Relaxed surfaces of NaNiAsO4 (R-3)

Miller indices refer to the conventional cell with roughly a = 5.0 Å, c = 26.5 Å. A slab's termination, or an adsorbate's site, needn't be the most stable one. Unless it was free, the lattice is the bulk crystal's, which may come from another functional.

A (10-11) slab (12 As, 12 Na, 12 Ni and 48 O atoms), relaxed in r2SCAN+U:
84
Lattice="9.2548 0 0 -2.6538 9.5499 0 0 0 26.4976" pbc="T T F"
O 4.061 2.065 7.429
O 2.734 6.839 7.429
Ni 2.555 3.254 7.759
O 0.866 4.307 7.841
Ni 1.228 8.029 7.759
O -0.461 9.082 7.841
Na -0.624 2.43 8.632
Na -1.951 7.205 8.632
As 4.969 1.481 8.724
O 6.582 1.828 8.7
As 3.642 6.256 8.724
O 5.255 6.603 8.7
O 3.556 4.531 8.85
O 2.229 9.306 8.85
O 1.718 2.065 9.105
O 0.391 6.84 9.105
As 1.694 0.348 9.24
As 0.367 5.123 9.24
O -1.219 4.74 9.563
O -2.546 9.515 9.563
Na 5.851 4.314 9.886
Na 4.525 9.089 9.886
O 4.387 2.14 10.208
O 3.06 6.915 10.208
Ni 2.812 3.353 10.455
Ni 1.485 8.128 10.455
O 1.273 4.653 10.618
O -0.054 9.427 10.618
O 4.024 4.505 11.654
O 2.697 9.28 11.654
Ni 3.803 1.059 11.828
Ni 2.476 5.834 11.828
O 2.158 2.284 12.072
O 0.831 7.059 12.072
Na 0.722 0.199 12.324
Na -0.605 4.974 12.324
O 6.545 4.402 12.713
O 5.218 9.177 12.713
As 4.974 3.959 12.969
As 3.647 8.734 12.969
O 4.889 2.255 13.101
O 3.562 7.03 13.101
O 1.712 4.723 13.396
O 0.385 9.498 13.396
As 1.627 3.019 13.528
As 0.3 7.794 13.528
O 0.056 2.576 13.785
O -1.271 7.351 13.785
Na 7.206 2.004 14.174
Na 5.879 6.779 14.174
O 4.443 4.694 14.426
O 3.116 9.469 14.426
Ni 4.125 1.144 14.669
Ni 2.798 5.919 14.669
O 2.577 2.473 14.844
O 1.25 7.248 14.844
O 5.328 2.325 15.88
O 4.001 7.1 15.88
Ni 3.789 3.625 16.043
Ni 2.462 8.4 16.043
O 3.541 0.063 16.29
O 2.214 4.838 16.29
Na 0.749 2.664 16.612
Na -0.577 7.439 16.612
O 7.82 2.238 16.934
O 6.493 7.013 16.934
As 6.234 1.855 17.258
As 4.907 6.63 17.258
O 6.21 0.138 17.393
O 4.883 4.913 17.393
O 3.045 2.447 17.648
O 1.718 7.222 17.648
O 1.346 0.375 17.798
As 2.959 0.722 17.774
O 0.019 5.15 17.798
As 1.632 5.497 17.774
Na 7.225 4.548 17.866
Na 5.898 9.323 17.866
O 5.735 2.671 18.657
Ni 4.046 3.724 18.739
O 4.408 7.446 18.657
Ni 2.719 8.499 18.739
O 3.867 0.139 19.069
O 2.54 4.914 19.069

A (0001) slab (8 As, 8 Na, 8 Ni and 32 O atoms), relaxed in r2SCAN+U:
56
Lattice="4.9559 0 0 0 8.5838 0 0 0 30.4331" pbc="T T F"
O 0.001 0.001 7.392
O 2.479 4.293 7.392
Na 2.479 1.43 7.705
Na 0.001 5.722 7.705
As 0 0 9.046
As 2.478 4.292 9.046
O 3.333 0.044 9.605
O 0.85 1.384 9.606
O 3.251 2.864 9.606
O 0.855 4.336 9.605
O 3.328 5.676 9.607
O 0.774 7.156 9.606
Ni 0 2.862 10.752
Ni 2.478 7.154 10.752
Ni 2.478 1.43 10.881
Ni 0 5.722 10.881
O 4.182 1.428 12.023
O 1.629 2.908 12.023
O 4.102 4.248 12.024
O 1.704 5.72 12.023
O 4.107 7.2 12.023
O 1.624 8.54 12.024
As 0 0 12.568
As 2.478 4.292 12.568
Na 0 2.861 13.998
Na 2.478 7.153 13.998
O 0 0 14.221
O 2.478 4.292 14.221
O 0 2.861 16.212
O 2.478 7.153 16.212
Na 0 0 16.435
Na 2.478 4.292 16.435
As 0 2.861 17.866
As 2.478 7.153 17.866
O 0.774 1.434 18.41
O 3.332 2.905 18.409
O 0.849 4.245 18.41
O 3.252 5.726 18.41
O 0.854 7.197 18.409
O 3.327 8.537 18.41
Ni 2.478 1.431 19.553
Ni 0 5.723 19.553
Ni 0 0 19.681
Ni 2.478 4.292 19.681
O 4.106 1.478 20.827
O 1.623 2.817 20.828
O 4.182 4.289 20.827
O 1.628 5.77 20.827
O 4.101 7.109 20.828
O 1.704 8.581 20.827
As 0 2.861 21.387
As 2.477 7.153 21.387
Na 2.477 1.432 22.728
Na 4.955 5.724 22.728
O 4.955 2.86 23.041
O 2.477 7.152 23.041

A (01-12) slab (8 As, 8 Na, 8 Ni and 32 O atoms), relaxed in r2SCAN+U:
56
Lattice="4.9559 0 0 0 9.2548 0 0 0 30.5392" pbc="T T F"
O 4.029 5.17 7.462
Ni 2.518 6.293 7.964
O 1.009 7.601 8.133
Na 1.223 0.823 8.203
O 4.916 2.604 8.349
As 4.856 4.241 8.601
O 1.521 4.818 8.764
O 3.455 7.201 9.486
As 0.156 7.641 9.612
O 4.126 4.409 10.164
O 0.266 9.214 10.16
Ni 2.456 5.438 10.502
O 0.89 6.681 10.832
Na 4.78 2.071 10.85
O 1.608 3.895 11.549
Na 2.408 8.514 11.597
Ni 4.949 5.142 11.876
O 2.579 1.4 12.153
O 3.248 6.233 12.239
As 2.479 2.964 12.687
O 4.087 3.534 12.834
O 0.856 5.765 13.642
As 2.477 6.296 13.768
O 1.695 3.014 14.21
O 2.471 7.877 14.262
Ni 0.001 4.132 14.574
O 3.324 5.359 14.923
Na 2.491 0.719 14.984
O 4.11 2.569 15.616
Na 4.943 7.209 15.555
Ni 2.477 3.796 15.965
O 0.006 0.051 16.277
O 0.783 4.914 16.33
As 0 1.632 16.771
O 1.622 2.163 16.897
O 3.347 4.394 17.705
As 4.954 4.964 17.852
O 4.186 1.694 18.3
O 4.854 6.528 18.386
Ni 2.485 2.786 18.663
Na 0.07 8.668 18.942
O 0.87 4.033 18.99
O 1.588 1.247 19.708
Na 2.654 5.857 19.689
Ni 0.022 2.489 20.037
O 3.307 3.519 20.376
O 2.212 7.969 20.379
As 2.322 0.287 20.927
O 3.979 0.727 21.053
O 0.957 3.11 21.776
As 2.578 3.687 21.938
O 2.517 5.324 22.191
Na 1.255 7.105 22.336
O 1.469 0.326 22.406
Ni 4.915 1.635 22.575
O 3.405 2.757 23.077

A (11-23) slab (20 As, 20 Na, 20 Ni and 80 O atoms), relaxed in r2SCAN+U:
140
Lattice="8.5838 0 0 -2.8613 18.2871 0 0 0 26.779" pbc="T T F"
O 7.247 5.363 6.834
O 2.872 13.699 7.034
O 4.919 15.625 7.273
O 4.513 3.994 7.391
Ni 0.159 4.038 7.481
As 6.071 4.467 7.666
Ni 1.237 13.19 7.681
O 1.394 2.614 7.763
As 4.33 14.185 7.798
O 0.162 11.706 7.891
O 5.4 12.865 7.873
O 7.094 3.071 7.954
Na -1.887 16.473 8.371
Na 5.541 10.723 8.494
Na 6.987 0.912 8.874
Na -0.615 7.112 9.067
O 1.546 0.204 9.19
O 0.269 4.927 9.249
As 1.492 1.867 9.269
O 5.941 5.114 9.294
O -0.239 9.341 9.303
As -0.035 10.98 9.42
O 1.244 14.007 9.437
O 4.021 14.273 9.523
Ni 4.264 3.864 9.642
O 2.989 5.431 9.613
O -1.456 14.615 9.661
Ni 7.314 3.697 9.929
Ni 5.739 13.154 9.901
Ni 2.761 12.8 10.032
O 2.884 2.428 10.111
O -1.462 11.611 10.144
O 0.08 2.215 10.217
O 5.78 2.374 10.246
O 4.274 11.494 10.314
As 1.502 5.371 10.375
O 1.367 11.326 10.358
As -0.01 14.53 10.513
Na 4.497 6.676 10.849
O 0.966 6.847 10.928
Na 2.806 15.839 10.925
O 3.112 18.062 10.981
O 4.075 8.86 11.116
O 0.498 15.989 11.096
Na -0.065 18.119 11.208
Na 1.456 8.99 11.269
As 5.795 1.314 11.584
O 1.475 4.314 11.727
O 4.415 4.29 11.698
As 4.212 10.418 11.667
O 7.259 4.32 11.842
O -0.11 13.439 11.834
O 5.658 13.43 11.921
O 2.807 13.511 11.888
Ni 2.934 2.956 12.118
Ni 0.089 2.862 12.181
Ni -1.492 11.966 12.192
Ni 1.36 12.106 12.327
O 4.353 1.489 12.49
O 1.538 1.482 12.58
O 7.131 1.597 12.625
O 5.612 10.621 12.632
O 2.84 10.741 12.647
As 5.782 4.607 12.665
O -0.006 10.588 12.687
As 4.235 13.755 12.808
Na -0.007 5.99 12.954
O 5.759 6.232 12.98
Na -1.53 14.99 13.295
O 4.283 15.347 13.254
O -1.42 17.193 13.532
Na 4.394 17.55 13.487
O -0.036 8.022 13.802
Na 5.731 8.265 13.826
As 1.489 0.498 13.975
O 2.884 3.514 14.136
O 5.731 3.665 14.095
As -0.058 9.647 14.118
O 0.112 3.633 14.15
O -1.407 12.657 14.157
O 4.186 12.771 14.202
O 1.371 12.766 14.293
Ni 4.364 2.148 14.455
Ni 7.216 2.288 14.59
Ni 5.635 11.391 14.602
Ni 2.79 11.298 14.664
O 2.917 0.744 14.895
O 0.066 0.825 14.862
O 5.834 0.815 14.949
O -1.534 9.933 14.941
As 1.512 3.836 15.115
O 4.249 9.939 15.055
O 1.309 9.964 15.085
As -0.071 12.94 15.198
Na 4.266 5.265 15.511
Na 2.933 14.424 15.571
O 1.649 5.394 15.667
O 2.364 16.552 15.689
O -0.251 14.479 15.802
O 4.76 7.407 15.855
Na 1.228 7.578 15.932
Na 0.056 16.703 15.855
As 2.872 18.012 16.271
O 4.356 2.93 16.425
As 4.223 8.884 16.408
O 1.449 2.761 16.469
O -0.056 11.88 16.536
O 7.186 2.643 16.638
O 5.645 12.039 16.565
O 2.841 11.825 16.671
Ni 2.963 1.455 16.751
Ni -0.015 1.102 16.882
Ni -1.589 10.558 16.854
Ni 1.46 10.39 17.14
O 4.319 17.927 17.122
O 2.736 8.823 17.169
O 4.48 0.249 17.346
O -1.158 18.27 17.26
As 5.759 3.275 17.363
O 5.966 4.913 17.482
O -0.216 9.14 17.49
O 5.455 9.328 17.534
As 4.233 12.388 17.512
O 4.179 14.051 17.591
Na 6.34 7.142 17.712
Na -1.263 13.343 17.907
Na 0.181 3.534 18.286
Na 4.75 16.069 18.41
O -1.369 11.185 18.828
O 0.325 1.391 18.911
O 5.562 2.549 18.892
As 1.394 0.071 18.985
O 4.331 11.642 19.019
Ni 4.486 1.065 19.102
As -0.346 9.789 19.117
Ni 5.565 10.218 19.301
O 1.212 10.261 19.393
O -2.057 16.918 19.51
O 2.852 0.555 19.75
O 7.061 8.893 19.95
